Relaxed structures from a DFT study of N(CH3)2 adsorbed on Mo(321)

They can include metastable forms and reference structures, such as a clean host or a free molecule. Learned potentials proposed many of the starting structures, and made any amorphous part.

A slab (C2H6Mo66N), relaxed in rev-vdW-DF2 with the first 30 atoms held:
75
Lattice="9.9571 0 0 -1.9914 11.1768 0 0 0 25" pbc="T T F"
Mo 0 0 6
Mo 7.966 1.863 6
Mo 5.974 3.726 6
Mo 3.983 5.588 6
Mo 1.991 7.451 6
Mo 0 9.314 6
Mo 2.987 0.532 6.841
Mo 0.996 2.395 6.841
Mo 8.961 4.258 6.841
Mo 6.97 6.121 6.841
Mo 4.978 7.983 6.841
Mo 2.987 9.846 6.841
Mo 5.974 1.065 7.683
Mo 3.983 2.927 7.683
Mo 1.991 4.79 7.683
Mo 0 6.653 7.683
Mo 7.966 8.516 7.683
Mo 5.974 10.379 7.683
Mo 8.961 1.597 8.525
Mo 6.97 3.46 8.525
Mo 4.978 5.322 8.525
Mo 2.987 7.185 8.525
Mo 0.996 9.048 8.525
Mo -0.996 10.911 8.525
Mo 3.983 0.266 9.366
Mo 1.991 2.129 9.366
Mo 0 3.992 9.366
Mo 7.966 5.854 9.366
Mo 5.974 7.717 9.366
Mo 3.983 9.58 9.366
Mo 6.994 0.794 10.219
Mo 4.994 2.652 10.221
Mo 3.005 4.517 10.215
Mo 1.014 6.39 10.212
Mo -0.974 8.246 10.219
Mo 6.992 10.108 10.217
Mo 0.04 1.309 11.071
Mo 7.996 3.166 11.065
Mo 6.013 5.027 11.068
Mo 4.019 6.89 11.067
Mo 2.031 8.755 11.07
Mo 0.043 10.622 11.069
Mo 3.008 1.862 11.917
Mo 1 3.733 11.854
Mo -0.96 5.575 11.902
Mo 7.004 7.433 11.901
Mo 5.016 9.296 11.908
Mo 3.025 11.161 11.902
Mo 7.988 0.516 12.777
Mo 5.981 2.368 12.79
Mo 3.986 4.231 12.773
Mo 2.009 6.081 12.775
Mo 0.02 7.961 12.775
Mo 7.992 9.831 12.769
Mo 0.979 1.109 13.459
Mo 8.957 2.965 13.469
Mo 6.938 4.821 13.476
Mo 4.945 6.666 13.473
Mo 2.957 8.541 13.481
Mo 0.975 10.416 13.477
Mo 0.014 5.27 14.233
Mo 7.928 7.165 14.217
Mo 5.96 9.011 14.22
Mo 3.958 10.883 14.234
Mo 3.967 1.55 14.299
Mo 1.991 3.472 14.313
N 3.086 2.589 15.97
H 4.51 4.167 16.014
H 1.691 1.04 16.403
C 3.928 3.551 16.713
C 2.322 1.77 16.932
H 3.305 4.215 17.34
H 4.628 3.011 17.376
H 3.01 1.217 17.598
H 1.673 2.407 17.561

A slab (C2H6Mo66N), relaxed in rev-vdW-DF2 with the first 30 atoms held:
75
Lattice="9.9571 0 0 -1.9914 11.1768 0 0 0 25" pbc="T T F"
Mo 0 0 6
Mo 7.966 1.863 6
Mo 5.974 3.726 6
Mo 3.983 5.588 6
Mo 1.991 7.451 6
Mo 0 9.314 6
Mo 2.987 0.532 6.841
Mo 0.996 2.395 6.841
Mo 8.961 4.258 6.841
Mo 6.97 6.121 6.841
Mo 4.978 7.983 6.841
Mo 2.987 9.846 6.841
Mo 5.974 1.065 7.683
Mo 3.983 2.927 7.683
Mo 1.991 4.79 7.683
Mo 0 6.653 7.683
Mo 7.966 8.516 7.683
Mo 5.974 10.379 7.683
Mo 8.961 1.597 8.525
Mo 6.97 3.46 8.525
Mo 4.978 5.322 8.525
Mo 2.987 7.185 8.525
Mo 0.996 9.048 8.525
Mo -0.996 10.911 8.525
Mo 3.983 0.266 9.366
Mo 1.991 2.129 9.366
Mo 0 3.992 9.366
Mo 7.966 5.854 9.366
Mo 5.974 7.717 9.366
Mo 3.983 9.58 9.366
Mo 6.991 0.791 10.217
Mo 5.001 2.647 10.224
Mo 3.011 4.512 10.215
Mo 1.019 6.382 10.216
Mo -0.971 8.24 10.213
Mo 6.989 10.103 10.217
Mo 0.037 1.305 11.065
Mo 8.004 3.16 11.075
Mo 6.012 5.03 11.069
Mo 4.026 6.891 11.066
Mo 2.026 8.769 11.076
Mo 0.036 10.606 11.055
Mo 3.015 1.822 11.907
Mo 1.039 3.715 11.897
Mo -0.955 5.566 11.902
Mo 7.015 7.424 11.899
Mo 5.021 9.291 11.897
Mo 3.016 11.168 11.925
Mo 7.989 0.512 12.775
Mo 5.988 2.387 12.792
Mo 4.027 4.228 12.771
Mo 2.026 6.11 12.772
Mo 0.048 7.979 12.781
Mo 8.001 9.824 12.758
Mo 0.956 1.101 13.436
Mo 8.921 2.963 13.489
Mo 6.942 4.809 13.484
Mo 4.957 6.666 13.486
Mo 2.986 8.527 13.473
Mo 1.003 10.365 13.586
Mo 1.975 3.457 14.216
Mo -0.021 5.296 14.218
Mo 7.948 7.164 14.218
Mo 5.984 9.006 14.218
Mo 4.031 10.878 14.213
Mo 3.85 1.571 14.288
N 1.128 11.161 15.645
H 1.082 0.676 15.752
H 3.042 10.291 16.147
C 1.866 0.215 16.387
C 2.052 10.534 16.6
H -0.535 10.438 16.767
H 1.663 9.563 16.963
H 2.025 0.902 17.241
H 4.225 0.014 17.471
